Relaxed structures from a DFT study of a stack of MoSe2, WSe2 and MoSe2 (bottom to top) in AbA CaC AcA stacking; sites lettered from the bottom, anions in capitals, strained to a common lattice

They can include metastable forms, forms that only their symmetry keeps from distorting, and reference structures, such as a clean host or a free molecule. Many lattices were held, and may come from another functional.

A free-standing sheet (2 Mo, 6 Se and 1 W atoms), relaxed in r2SCAN+rVV10:
9
Lattice="2.8601 -1.6513 0 2.8601 1.6513 0 0 0 31" pbc="T T F"
Se 0 0 7.247
Mo 1.907 0 8.908
Se 0 0 10.568
Se 3.813 0 13.833
W 0 0 15.501
Se 3.813 0 17.169
Se 0 0 20.43
Mo 3.813 0 22.092
Se 0 0 23.752

A free-standing sheet (2 Mo, 6 Se and 1 W atoms), relaxed in rev-vdW-DF2:
9
Lattice="2.8541 -1.6478 0 2.8541 1.6478 0 0 0 31" pbc="T T F"
Se 0 0 7.284
Mo 1.903 0 8.962
Se 0 0 10.641
Se 3.805 0 13.809
W 0 0 15.499
Se 3.805 0 17.189
Se 0 0 20.359
Mo 3.805 0 22.039
Se 0 0 23.717

A free-standing sheet (2 Mo, 6 Se and 1 W atoms), relaxed in optB86b-vdW:
9
Lattice="2.8518 -1.6465 0 2.8518 1.6465 0 0 0 31" pbc="T T F"
Se 0 0 7.272
Mo 1.901 0 8.95
Se 0 0 10.63
Se 3.802 0 13.809
W 0 0 15.5
Se 3.802 0 17.19
Se 0 0 20.37
Mo 3.802 0 22.051
Se 0 0 23.728

A free-standing sheet (2 Mo, 6 Se and 1 W atoms), relaxed in LDA:
9
Lattice="2.812 -1.6235 0 2.812 1.6235 0 0 0 31" pbc="T T F"
Se 0 0 7.44
Mo 1.875 0 9.101
Se 0 0 10.764
Se 3.749 0 13.825
W 0 0 15.501
Se 3.749 0 17.176
Se 0 0 20.235
Mo 3.749 0 21.899
Se 0 0 23.559
